Relaxed structures from a DFT study of a vacancy of O at the 180° domain wall on (110) in polar orthorhombic (Pca21) HfO2

They can include metastable forms and reference structures, such as a clean host or a free molecule. Learned potentials proposed many of the starting structures, and made any amorphous part.

The defect with the wall at one place (Hf72O143), relaxed in r2SCAN+rVV10:
215
Lattice="10.0866 0 0 5.0433 7.2485 0 -0.0003 -2.2164 32.4521" pbc="T T T"
O 2.192 2.003 0.071
O 7.236 2.003 0.071
Hf 7.624 3.916 0.718
Hf 12.668 3.916 0.718
Hf 2.375 0.136 0.84
Hf 7.419 0.136 0.839
O 4.535 2.906 1.033
O 9.579 2.907 1.033
O 6.267 5.588 1.021
O 11.31 5.588 1.02
O 8.785 5.637 1.118
O 13.828 5.637 1.118
O 3.704 0.578 2.448
O 8.747 0.578 2.448
O 6.947 3.276 2.523
O 11.99 3.276 2.523
O 1.188 0.6 2.627
O 6.232 0.6 2.627
Hf 4.993 6.063 2.746
Hf 10.037 6.063 2.745
Hf 5.018 2.301 2.896
Hf 10.062 2.301 2.897
O 4.387 4.237 3.42
O 9.43 4.237 3.421
O 6.884 5.735 3.768
O 11.928 5.735 3.768
Hf 2.488 0.445 4.313
Hf 7.531 0.445 4.313
Hf 7.545 3.938 4.437
Hf 12.588 3.938 4.437
O 3.755 2.107 4.624
O 8.798 2.107 4.624
O 6.278 2.221 4.7
O 11.321 2.221 4.7
O 9.373 6.654 4.655
O 14.416 6.654 4.655
O 1.806 -0.138 6.149
O 6.85 -0.138 6.149
O 3.755 4.295 6.104
O 8.799 4.295 6.104
O 6.275 4.41 6.179
O 11.319 4.41 6.179
Hf 5.022 2.578 6.365
Hf 10.065 2.578 6.366
Hf 5.008 6.071 6.491
Hf 10.051 6.071 6.49
O 4.36 0.781 7.036
O 9.404 0.781 7.036
O 6.905 2.279 7.383
O 11.949 2.279 7.383
Hf 7.537 4.215 7.907
Hf 12.58 4.215 7.907
Hf 2.468 0.453 8.058
Hf 7.511 0.453 8.058
O 8.75 5.917 8.177
O 13.793 5.917 8.177
O 4.421 3.24 8.28
O 9.464 3.239 8.28
O 6.222 5.939 8.356
O 11.265 5.939 8.356
O 1.214 0.88 9.685
O 6.257 0.88 9.685
O 3.739 0.928 9.783
O 8.783 0.928 9.784
O 7.051 3.609 9.77
O 12.094 3.609 9.77
Hf 9.935 6.38 9.963
Hf 14.978 6.38 9.964
Hf 5.096 2.6 10.085
Hf 10.139 2.6 10.086
O 4.707 4.513 10.732
O 9.751 4.514 10.732
O 7.88 6.106 10.87
O 12.923 6.106 10.871
Hf 2.45 0.77 11.518
Hf 7.493 0.77 11.519
Hf 7.697 4.24 11.638
Hf 12.74 4.239 11.638
O 0.492 -0.236 11.833
O 5.536 -0.235 11.832
O 3.805 2.442 11.819
O 8.849 2.443 11.82
O 6.332 2.49 11.918
O 11.375 2.49 11.917
O 6.364 4.681 13.242
O 11.407 4.682 13.242
O 3.125 0.13 13.325
O 8.166 0.132 13.327
O 8.881 4.703 13.428
O 13.925 4.703 13.428
Hf 5.078 2.917 13.543
Hf 10.122 2.918 13.544
Hf 5.052 -0.842 13.694
Hf 10.093 -0.841 13.695
O 5.687 1.092 14.222
O 10.731 1.092 14.218
O 3.19 2.586 14.569
O 8.238 2.586 14.574
Hf 7.579 4.55 15.11
Hf 12.624 4.55 15.11
Hf 2.522 0.795 15.239
Hf 7.566 0.798 15.247
O 1.271 -1.038 15.421
O 6.316 -1.036 15.421
O 5.743 3.502 15.448
O 10.786 3.506 15.449
O 3.794 -0.916 15.506
O 8.834 -0.914 15.506
O 11.354 1.147 16.906
O 6.313 1.15 16.916
O 8.257 3.974 16.933
O 13.308 3.974 16.93
O 3.791 1.257 17.006
O 8.833 1.257 17.021
Hf 5.058 -0.567 17.161
Hf 10.094 -0.568 17.167
Hf 5.056 2.932 17.286
Hf 10.094 2.932 17.285
O 5.734 4.87 17.803
O 10.779 4.879 17.806
O 3.221 -0.878 18.221
O 8.251 -0.876 18.229
Hf 2.533 1.071 18.725
Hf 7.573 1.075 18.76
Hf 7.577 4.575 18.862
Hf 12.627 4.567 18.86
O 6.308 2.742 19.028
O 11.359 2.742 19
O 5.734 0.044 19.104
O 10.79 0.013 19.084
O 3.797 2.852 19.113
O 8.838 2.864 19.116
O 3.224 0.498 20.547
O 6.32 4.902 20.525
O 11.37 4.909 20.515
O 8.28 0.499 20.567
O 8.842 5.03 20.63
O 13.894 5.022 20.633
Hf 5.072 3.168 20.78
Hf 10.113 3.198 20.774
Hf 10.117 -0.552 20.913
Hf 5.049 -0.535 20.9
O 10.806 1.401 21.414
O 3.236 2.9 21.833
O 8.277 2.893 21.826
Hf 7.592 4.835 22.346
Hf 12.628 4.853 22.34
Hf 2.572 1.097 22.473
Hf 7.596 1.101 22.472
O 1.287 -0.741 22.624
O 6.327 -0.681 22.572
O 3.803 -0.635 22.74
O 8.85 -0.625 22.741
O 5.772 3.726 22.681
O 10.796 3.803 22.694
O 6.335 1.435 24.14
O 11.382 1.44 24.136
O 8.278 4.272 24.171
O 13.327 4.277 24.163
O 3.81 1.553 24.256
O 8.859 1.558 24.254
Hf 5.068 -0.262 24.388
Hf 10.117 -0.268 24.392
Hf 5.071 3.224 24.525
Hf 10.118 3.229 24.519
O 5.757 5.171 25.015
O 10.811 5.188 25.008
O 3.233 -0.575 25.455
O 8.278 -0.573 25.455
Hf 2.547 1.368 25.971
Hf 7.596 1.368 25.969
Hf 7.592 4.868 26.089
Hf 12.638 4.87 26.085
O 6.328 3.041 26.244
O 11.371 3.046 26.239
O 5.756 0.323 26.322
O 10.802 0.32 26.323
O 3.806 3.153 26.347
O 8.851 3.156 26.348
O 6.326 5.213 27.749
O 11.37 5.214 27.746
O 3.237 0.798 27.808
O 8.28 0.798 27.808
O 8.85 5.339 27.836
O 13.893 5.338 27.835
Hf 5.057 3.504 28.016
Hf 10.101 3.505 28.015
Hf 10.115 -0.25 28.144
Hf 5.072 -0.249 28.142
O 5.728 1.714 28.684
O 10.773 1.714 28.681
O 8.223 3.209 29.038
O 13.265 3.208 29.037
Hf 7.584 5.143 29.56
Hf 12.627 5.142 29.559
Hf 2.568 1.382 29.712
Hf 7.611 1.382 29.712
O 1.327 -0.403 29.827
O 6.371 -0.403 29.826
O 5.657 4.17 29.931
O 10.701 4.17 29.931
O 3.853 -0.382 30.014
O 8.897 -0.381 30.013
O 3.819 1.81 31.339
O 8.862 1.81 31.339
O 6.336 1.858 31.436
O 11.379 1.858 31.435
O 8.067 4.537 31.424
O 13.11 4.538 31.423
Hf 5.184 0.06 31.617
Hf 10.227 0.061 31.618
Hf 4.979 3.53 31.737
Hf 10.023 3.53 31.737
O 0.323 -1.806 32.385
O 5.367 -1.806 32.386

The defect with the wall at one place (Hf72O143), relaxed in r2SCAN+rVV10:
215
Lattice="10.0866 0 0 5.0433 7.2485 0 -0.0003 -2.2164 32.4521" pbc="T T T"
O 2.254 2.008 0.067
O 7.296 2.008 0.068
Hf 7.683 3.92 0.717
Hf 12.727 3.92 0.715
Hf 2.437 0.142 0.836
Hf 7.479 0.141 0.835
O 4.598 2.914 1.03
O 9.64 2.915 1.03
O 6.328 5.593 1.017
O 11.371 5.593 1.016
O 8.845 5.64 1.115
O 13.888 5.64 1.114
O 3.769 0.583 2.439
O 8.812 0.584 2.439
O 7.01 3.283 2.524
O 12.052 3.28 2.522
O 1.252 0.605 2.625
O 6.295 0.605 2.625
Hf 5.055 6.069 2.741
Hf 10.099 6.067 2.741
Hf 5.083 2.309 2.892
Hf 10.124 2.308 2.892
O 4.445 4.242 3.416
O 9.489 4.242 3.419
O 6.939 5.736 3.771
O 11.986 5.736 3.766
Hf 2.554 0.451 4.308
Hf 7.596 0.451 4.308
Hf 7.61 3.948 4.444
Hf 12.654 3.945 4.436
O 3.819 2.112 4.618
O 8.861 2.114 4.618
O 9.434 6.653 4.645
O 14.477 6.656 4.646
O 6.342 2.237 4.703
O 11.381 2.234 4.703
O 1.876 -0.124 6.13
O 6.912 -0.124 6.127
O 3.822 4.297 6.103
O 8.863 4.3 6.113
O 6.343 4.407 6.219
O 11.385 4.407 6.203
Hf 5.082 2.582 6.365
Hf 10.119 2.583 6.359
Hf 5.082 6.082 6.482
Hf 10.12 6.082 6.484
O 4.399 0.772 7.001
O 9.44 0.781 7.003
O 6.925 2.274 7.426
O 11.955 2.272 7.418
Hf 12.643 4.221 7.922
Hf 7.604 4.225 7.958
Hf 2.556 0.476 8.059
Hf 7.593 0.469 8.058
O 8.867 5.893 8.225
O 13.904 5.892 8.197
O 4.386 3.163 8.281
O 9.442 3.194 8.301
O 6.338 6.014 8.313
O 11.379 6.002 8.31
O 3.813 0.804 9.722
O 8.85 0.809 9.713
O 11.952 3.649 9.744
O 1.291 0.932 9.827
O 6.325 0.923 9.831
O 6.896 3.649 9.764
Hf 5.063 6.348 9.972
Hf 10.105 6.318 9.977
Hf 5.059 2.598 10.111
Hf 10.127 2.615 10.097
O 4.37 4.551 10.612
O 6.899 6.043 11.023
O 11.941 6.05 11.03
Hf 2.541 0.735 11.543
Hf 7.591 0.754 11.537
Hf 12.604 4.246 11.67
Hf 7.581 4.251 11.669
O 3.803 2.409 11.821
O 8.849 2.468 11.769
O 4.36 -0.374 11.878
O 9.424 -0.296 11.892
O 6.325 2.525 11.938
O 11.373 2.516 11.937
O 8.841 4.584 13.337
O 13.88 4.589 13.334
O 1.854 0.173 13.368
O 6.893 0.179 13.36
O 6.317 4.708 13.451
O 11.367 4.703 13.454
Hf 5.059 2.881 13.589
Hf 10.109 2.888 13.586
Hf 5.062 -0.875 13.723
Hf 10.101 -0.87 13.717
O 4.376 1.072 14.213
O 9.408 1.089 14.205
O 6.898 2.577 14.652
O 11.943 2.575 14.653
Hf 7.581 4.518 15.166
Hf 12.63 4.517 15.169
Hf 2.541 0.769 15.286
Hf 7.582 0.771 15.283
O 8.849 -1.052 15.437
O 8.848 6.191 15.441
O 1.282 -0.943 15.546
O 6.327 -0.946 15.544
O 4.375 3.469 15.521
O 9.421 3.473 15.519
O 3.807 1.115 16.946
O 8.849 1.115 16.944
O 6.327 1.239 17.032
O 11.37 1.24 17.034
O 6.896 3.948 17.005
O 11.94 3.948 17.006
Hf 5.076 -0.595 17.213
Hf 10.118 -0.593 17.213
Hf 5.062 2.9 17.342
Hf 10.104 2.901 17.34
O 4.404 4.864 17.878
O 9.449 4.864 17.881
O 1.911 -0.89 18.235
O 6.954 -0.89 18.235
Hf 2.549 1.044 18.758
Hf 7.593 1.044 18.757
Hf 7.565 4.532 18.91
Hf 12.608 4.532 18.91
O 3.763 2.747 19.025
O 8.805 2.747 19.024
O 4.476 0.071 19.129
O 9.519 0.071 19.128
O 6.28 2.769 19.211
O 11.323 2.768 19.211
O 6.314 4.96 20.537
O 11.358 4.96 20.537
O 2.066 0.439 20.621
O 7.11 0.439 20.62
O 8.84 5.008 20.633
O 13.884 5.008 20.633
Hf 4.949 3.21 20.815
Hf 9.992 3.21 20.815
Hf 5.154 -0.569 20.935
Hf 10.197 -0.568 20.934
O 4.766 1.344 21.583
O 9.809 1.344 21.582
O 7.94 2.937 21.72
O 12.984 2.937 21.721
Hf 7.552 4.85 22.368
Hf 12.596 4.85 22.368
Hf 2.715 1.07 22.489
Hf 7.758 1.07 22.489
O 3.866 -0.727 22.67
O 8.91 -0.727 22.67
O 5.598 3.841 22.683
O 10.641 3.841 22.682
O 1.348 -0.678 22.768
O 6.391 -0.678 22.768
O 6.429 1.512 24.098
O 11.472 1.512 24.098
O 8.23 4.21 24.173
O 13.273 4.21 24.173
O 3.901 1.534 24.276
O 8.944 1.534 24.276
Hf 5.14 -0.252 24.395
Hf 10.183 -0.252 24.395
Hf 5.115 3.235 24.546
Hf 10.158 3.235 24.546
O 5.747 5.171 25.07
O 10.79 5.171 25.07
O 3.249 -0.579 25.417
O 8.292 -0.579 25.417
Hf 2.602 1.378 25.963
Hf 7.645 1.378 25.963
Hf 7.631 4.872 26.087
Hf 12.675 4.872 26.087
O 5.804 0.34 26.304
O 10.847 0.34 26.304
O 6.378 3.041 26.274
O 11.421 3.041 26.273
O 3.855 3.155 26.349
O 8.898 3.155 26.349
O 3.284 0.796 27.798
O 8.327 0.796 27.798
O 6.378 5.229 27.753
O 11.421 5.229 27.753
O 8.901 5.344 27.829
O 13.944 5.344 27.828
Hf 5.111 3.512 28.015
Hf 10.154 3.512 28.015
Hf 5.125 -0.243 28.14
Hf 10.169 -0.243 28.14
O 5.773 1.715 28.685
O 10.816 1.715 28.685
O 8.271 3.213 29.032
O 13.314 3.213 29.032
Hf 7.639 5.149 29.557
Hf 12.683 5.149 29.556
Hf 2.622 1.387 29.707
Hf 7.665 1.387 29.707
O 1.383 -0.398 29.826
O 6.427 -0.398 29.826
O 5.712 4.174 29.929
O 10.755 4.174 29.929
O 3.911 -0.376 30.005
O 8.954 -0.376 30.005
O 3.876 1.814 31.334
O 8.919 1.814 31.334
O 6.394 1.862 31.433
O 11.437 1.862 31.432
O 8.126 4.543 31.42
O 13.169 4.543 31.419
Hf 5.242 0.065 31.613
Hf 10.285 0.066 31.613
Hf 5.038 3.534 31.735
Hf 10.08 3.534 31.735
O 0.382 -1.801 32.382
O 5.426 -1.801 32.382

The defect with the wall at one place (Hf72O143), relaxed in r2SCAN+rVV10:
215
Lattice="10.0866 0 0 5.0433 7.2485 0 -0.0003 -2.2164 32.4521" pbc="T T T"
O 2.191 2.003 0.072
O 7.235 2.003 0.072
Hf 7.623 3.917 0.719
Hf 12.666 3.917 0.719
Hf 2.374 0.137 0.841
Hf 7.418 0.137 0.84
O 4.534 2.907 1.034
O 9.578 2.907 1.034
O 6.266 5.588 1.021
O 11.309 5.588 1.022
O 8.784 5.637 1.119
O 13.827 5.637 1.119
O 3.703 0.578 2.449
O 8.746 0.578 2.449
O 6.946 3.277 2.524
O 11.989 3.277 2.524
O 1.188 0.6 2.628
O 6.231 0.6 2.628
Hf 4.992 6.063 2.747
Hf 10.036 6.063 2.746
Hf 5.017 2.301 2.897
Hf 10.06 2.301 2.897
O 4.386 4.237 3.421
O 9.429 4.237 3.421
O 6.883 5.735 3.769
O 11.927 5.736 3.769
Hf 2.487 0.445 4.314
Hf 7.53 0.445 4.314
Hf 7.544 3.938 4.439
Hf 12.587 3.938 4.438
O 3.754 2.107 4.625
O 8.798 2.107 4.625
O 6.277 2.221 4.701
O 11.32 2.221 4.701
O 9.372 6.654 4.655
O 14.415 6.654 4.655
O 1.805 -0.138 6.149
O 6.848 -0.138 6.149
O 3.754 4.295 6.104
O 8.798 4.295 6.105
O 6.275 4.41 6.181
O 11.318 4.41 6.18
Hf 5.021 2.578 6.366
Hf 10.065 2.578 6.367
Hf 5.007 6.071 6.491
Hf 10.05 6.071 6.491
O 4.359 0.781 7.036
O 9.402 0.781 7.037
O 6.905 2.279 7.385
O 11.948 2.279 7.383
Hf 7.536 4.214 7.909
Hf 12.579 4.214 7.907
Hf 2.467 0.453 8.059
Hf 7.51 0.453 8.058
O 8.748 5.917 8.178
O 13.792 5.916 8.177
O 4.42 3.24 8.28
O 9.463 3.239 8.281
O 6.221 5.939 8.356
O 11.264 5.938 8.356
O 1.212 0.88 9.685
O 6.256 0.88 9.685
O 3.738 0.929 9.784
O 8.781 0.928 9.784
O 7.05 3.611 9.773
O 12.093 3.607 9.77
Hf 9.934 6.38 9.964
Hf 14.976 6.379 9.963
Hf 5.095 2.6 10.086
Hf 10.137 2.6 10.088
O 4.704 4.513 10.731
O 9.751 4.514 10.735
O 7.88 6.106 10.872
O 12.919 6.106 10.869
Hf 2.448 0.77 11.518
Hf 7.491 0.77 11.518
Hf 7.696 4.241 11.645
Hf 12.737 4.239 11.637
O 0.491 -0.239 11.831
O 5.534 -0.233 11.833
O 3.806 2.442 11.822
O 8.846 2.443 11.821
O 6.331 2.492 11.918
O 11.373 2.489 11.919
O 11.404 4.681 13.239
O 3.117 0.127 13.325
O 8.171 0.13 13.321
O 6.363 4.683 13.25
O 8.879 4.702 13.436
O 13.923 4.702 13.421
Hf 5.079 2.919 13.542
Hf 10.116 2.917 13.546
Hf 5.045 -0.842 13.693
Hf 10.093 -0.843 13.694
O 5.688 1.096 14.22
O 10.729 1.088 14.22
O 3.195 2.584 14.567
O 8.227 2.587 14.576
Hf 12.621 4.549 15.101
Hf 7.575 4.552 15.136
Hf 2.523 0.799 15.242
Hf 7.573 0.791 15.24
O 1.263 -1.042 15.44
O 6.314 -1.04 15.41
O 10.789 3.497 15.445
O 3.79 -0.913 15.505
O 8.835 -0.924 15.502
O 5.733 3.524 15.464
O 6.322 1.143 16.9
O 11.359 1.137 16.91
O 8.276 3.966 16.938
O 13.305 3.964 16.918
O 8.848 1.248 17.012
O 3.796 1.256 17.006
Hf 5.069 -0.574 17.158
Hf 10.111 -0.602 17.164
Hf 5.049 2.939 17.275
Hf 10.117 2.923 17.289
O 10.798 4.87 17.797
O 3.228 -0.882 18.206
O 8.269 -0.874 18.212
Hf 2.549 1.061 18.725
Hf 7.584 1.079 18.72
Hf 7.594 4.574 18.849
Hf 12.657 4.569 18.85
O 6.326 2.794 18.95
O 11.373 2.732 19.004
O 5.748 0.03 19.075
O 10.813 -0.045 19.062
O 3.805 2.84 19.113
O 8.852 2.85 19.116
O 8.283 0.504 20.544
O 6.334 4.91 20.513
O 11.381 4.914 20.51
O 3.235 0.498 20.552
O 8.859 5.031 20.634
O 13.896 5.027 20.636
Hf 5.069 3.212 20.765
Hf 10.118 3.206 20.769
Hf 5.073 -0.544 20.899
Hf 10.113 -0.55 20.905
O 5.772 1.413 21.388
O 10.803 1.396 21.397
O 3.24 2.895 21.836
O 8.285 2.897 21.837
Hf 7.594 4.843 22.345
Hf 12.633 4.843 22.348
Hf 2.548 1.097 22.472
Hf 7.594 1.099 22.468
O 1.287 -0.732 22.621
O 6.329 -0.727 22.617
O 3.81 -0.609 22.733
O 8.852 -0.612 22.731
O 5.76 3.791 22.694
O 10.806 3.787 22.696
O 6.331 1.438 24.135
O 11.374 1.437 24.138
O 3.808 1.558 24.247
O 8.851 1.557 24.246
O 8.28 4.284 24.17
O 13.323 4.282 24.17
Hf 5.068 -0.27 24.395
Hf 10.111 -0.271 24.396
Hf 5.071 3.23 24.519
Hf 10.113 3.229 24.521
O 5.752 5.178 25.032
O 10.797 5.179 25.029
O 3.228 -0.572 25.454
O 8.271 -0.572 25.453
Hf 2.548 1.369 25.968
Hf 7.591 1.369 25.967
Hf 7.591 4.869 26.091
Hf 12.634 4.869 26.091
O 6.327 3.043 26.241
O 11.37 3.043 26.242
O 5.753 0.326 26.324
O 10.796 0.326 26.324
O 3.805 3.152 26.348
O 8.848 3.152 26.347
O 3.233 0.798 27.808
O 8.276 0.798 27.807
O 6.325 5.215 27.751
O 11.368 5.215 27.751
O 8.848 5.339 27.836
O 13.891 5.339 27.835
Hf 5.056 3.505 28.015
Hf 10.099 3.505 28.016
Hf 5.07 -0.248 28.144
Hf 10.113 -0.249 28.145
O 5.725 1.715 28.684
O 10.768 1.715 28.684
O 8.22 3.209 29.037
O 13.263 3.209 29.037
Hf 7.582 5.143 29.562
Hf 12.626 5.143 29.561
Hf 2.566 1.383 29.712
Hf 7.609 1.383 29.712
O 1.326 -0.402 29.828
O 6.369 -0.402 29.828
O 5.655 4.17 29.932
O 10.698 4.17 29.932
O 3.852 -0.381 30.014
O 8.895 -0.381 30.014
O 3.817 1.81 31.34
O 8.861 1.81 31.34
O 6.335 1.858 31.436
O 11.378 1.858 31.436
O 8.065 4.537 31.425
O 13.108 4.537 31.424
Hf 5.183 0.061 31.618
Hf 10.226 0.061 31.618
Hf 4.978 3.53 31.738
Hf 10.021 3.53 31.738
O 0.322 -1.806 32.386
O 5.365 -1.806 32.386

The defect with the wall at one place (Hf72O143), relaxed in r2SCAN+rVV10:
215
Lattice="10.0866 0 0 5.0433 7.2485 0 -0.0003 -2.2164 32.4521" pbc="T T T"
O 2.192 2.004 0.073
O 7.236 2.004 0.072
Hf 7.623 3.916 0.721
Hf 12.666 3.916 0.721
Hf 2.375 0.137 0.84
Hf 7.418 0.137 0.84
O 4.536 2.909 1.034
O 9.579 2.909 1.034
O 6.266 5.588 1.021
O 11.309 5.588 1.022
O 8.784 5.636 1.119
O 13.827 5.636 1.118
O 3.705 0.579 2.444
O 8.749 0.579 2.444
O 6.946 3.276 2.527
O 11.989 3.276 2.527
O 1.188 0.6 2.63
O 6.231 0.6 2.63
Hf 4.991 6.063 2.746
Hf 10.035 6.063 2.746
Hf 5.018 2.303 2.897
Hf 10.061 2.303 2.897
O 4.38 4.237 3.423
O 9.424 4.237 3.423
O 6.875 5.731 3.773
O 11.919 5.731 3.773
Hf 2.487 0.446 4.313
Hf 7.531 0.446 4.313
Hf 7.544 3.94 4.443
Hf 12.587 3.94 4.443
O 3.752 2.108 4.624
O 8.795 2.108 4.624
O 6.274 2.231 4.707
O 11.317 2.23 4.707
O 9.367 6.648 4.65
O 14.41 6.648 4.65
O 1.805 -0.129 6.133
O 6.847 -0.128 6.133
O 3.749 4.293 6.115
O 8.792 4.293 6.116
O 6.272 4.402 6.214
O 11.316 4.402 6.213
Hf 5.01 2.577 6.368
Hf 10.053 2.577 6.368
Hf 5.008 6.075 6.49
Hf 10.05 6.075 6.491
O 4.334 0.77 7.007
O 9.377 0.77 7.006
O 6.856 2.271 7.422
O 11.899 2.271 7.421
Hf 7.528 4.214 7.939
Hf 12.572 4.215 7.938
Hf 2.487 0.465 8.06
Hf 7.53 0.464 8.059
O 8.792 5.888 8.216
O 13.835 5.888 8.214
O 4.324 3.169 8.294
O 9.368 3.17 8.295
O 6.269 5.997 8.313
O 11.312 5.996 8.312
O 3.746 0.812 9.723
O 8.791 0.811 9.72
O 1.225 0.934 9.805
O 6.268 0.934 9.803
O 6.84 3.644 9.779
O 11.883 3.64 9.776
Hf 5.017 6.349 9.984
Hf 10.06 6.349 9.985
Hf 5.004 2.596 10.116
Hf 10.046 2.595 10.116
O 4.346 4.559 10.652
O 9.392 4.56 10.657
O 6.894 6.054 11.009
O 11.938 6.053 11.003
Hf 2.488 0.738 11.534
Hf 7.532 0.738 11.529
Hf 7.505 4.229 11.688
Hf 12.547 4.226 11.68
O 3.704 2.442 11.801
O 8.743 2.442 11.798
O 4.413 -0.235 11.901
O 9.458 -0.236 11.899
O 6.219 2.464 11.983
O 11.262 2.462 11.985
O 6.251 4.654 13.314
O 11.293 4.655 13.304
O 2.002 0.129 13.399
O 7.047 0.131 13.389
O 8.774 4.703 13.412
O 13.821 4.701 13.399
Hf 4.89 2.907 13.585
Hf 9.923 2.909 13.586
Hf 0.046 -0.875 13.704
Hf 5.087 -0.875 13.707
O 9.739 1.039 14.346
O 4.711 1.042 14.355
O 2.839 2.629 14.488
O 7.864 2.634 14.498
Hf 12.53 4.543 15.13
Hf 7.48 4.546 15.167
Hf 2.653 0.768 15.264
Hf 7.698 0.763 15.256
O 3.801 -1.029 15.443
O 8.846 -1.04 15.435
O 6.329 -0.988 15.53
O 10.579 3.532 15.45
O 5.526 3.563 15.469
O 1.277 -0.987 15.557
O 6.371 1.207 16.855
O 11.413 1.205 16.865
O 13.203 3.887 16.933
O 3.845 1.23 17.044
O 8.895 1.218 17.049
O 8.179 3.895 16.953
Hf 5.089 -0.56 17.16
Hf 10.119 -0.585 17.166
Hf 5.041 2.943 17.307
Hf 10.114 2.925 17.318
O 10.745 4.863 17.838
O 3.202 -0.891 18.173
O 8.231 -0.88 18.177
Hf 2.551 1.066 18.723
Hf 7.584 1.087 18.719
Hf 12.65 4.568 18.849
Hf 7.596 4.572 18.855
O 10.81 -0.032 19.045
O 11.375 2.727 19.04
O 6.324 2.793 18.985
O 5.746 0.046 19.06
O 3.803 2.837 19.124
O 8.851 2.846 19.127
O 3.229 0.49 20.546
O 8.279 0.496 20.537
O 6.335 4.924 20.518
O 11.382 4.927 20.517
O 8.862 5.033 20.632
O 13.898 5.029 20.634
Hf 5.072 3.218 20.769
Hf 10.123 3.209 20.775
Hf 5.077 -0.54 20.898
Hf 10.116 -0.547 20.904
O 5.767 1.41 21.392
O 10.797 1.392 21.404
O 3.238 2.895 21.837
O 8.282 2.898 21.837
Hf 7.598 4.846 22.345
Hf 12.636 4.846 22.347
Hf 2.55 1.097 22.471
Hf 7.596 1.099 22.467
O 1.29 -0.732 22.625
O 6.332 -0.725 22.62
O 3.816 -0.607 22.729
O 8.857 -0.61 22.727
O 5.763 3.793 22.696
O 10.808 3.788 22.698
O 6.335 1.44 24.135
O 11.378 1.439 24.138
O 3.811 1.558 24.246
O 8.854 1.558 24.245
O 8.283 4.285 24.17
O 13.326 4.285 24.17
Hf 5.072 -0.268 24.395
Hf 10.114 -0.27 24.395
Hf 5.072 3.231 24.52
Hf 10.115 3.23 24.523
O 5.753 5.18 25.033
O 10.799 5.18 25.03
O 3.23 -0.571 25.452
O 8.272 -0.571 25.451
Hf 2.551 1.37 25.968
Hf 7.593 1.37 25.967
Hf 7.593 4.87 26.091
Hf 12.636 4.87 26.091
O 6.329 3.044 26.241
O 11.372 3.045 26.242
O 5.755 0.328 26.323
O 10.798 0.327 26.324
O 3.807 3.152 26.347
O 8.85 3.153 26.347
O 3.235 0.799 27.808
O 8.278 0.799 27.807
O 6.327 5.216 27.752
O 11.37 5.216 27.751
O 8.85 5.34 27.835
O 13.893 5.34 27.835
Hf 5.058 3.506 28.015
Hf 10.101 3.506 28.016
Hf 5.071 -0.247 28.144
Hf 10.115 -0.248 28.144
O 5.727 1.716 28.684
O 10.77 1.716 28.684
O 8.222 3.21 29.038
O 13.265 3.21 29.037
Hf 7.584 5.144 29.561
Hf 12.627 5.144 29.561
Hf 2.567 1.384 29.712
Hf 7.611 1.383 29.712
O 1.327 -0.401 29.828
O 6.37 -0.402 29.828
O 5.657 4.17 29.932
O 10.7 4.171 29.932
O 3.853 -0.38 30.014
O 8.896 -0.38 30.014
O 3.818 1.81 31.34
O 8.861 1.81 31.34
O 6.335 1.858 31.436
O 11.379 1.858 31.436
O 8.066 4.538 31.424
O 13.11 4.538 31.424
Hf 5.184 0.062 31.618
Hf 10.227 0.062 31.618
Hf 4.979 3.53 31.738
Hf 10.022 3.53 31.738
O 0.323 -1.805 32.386
O 5.366 -1.805 32.386
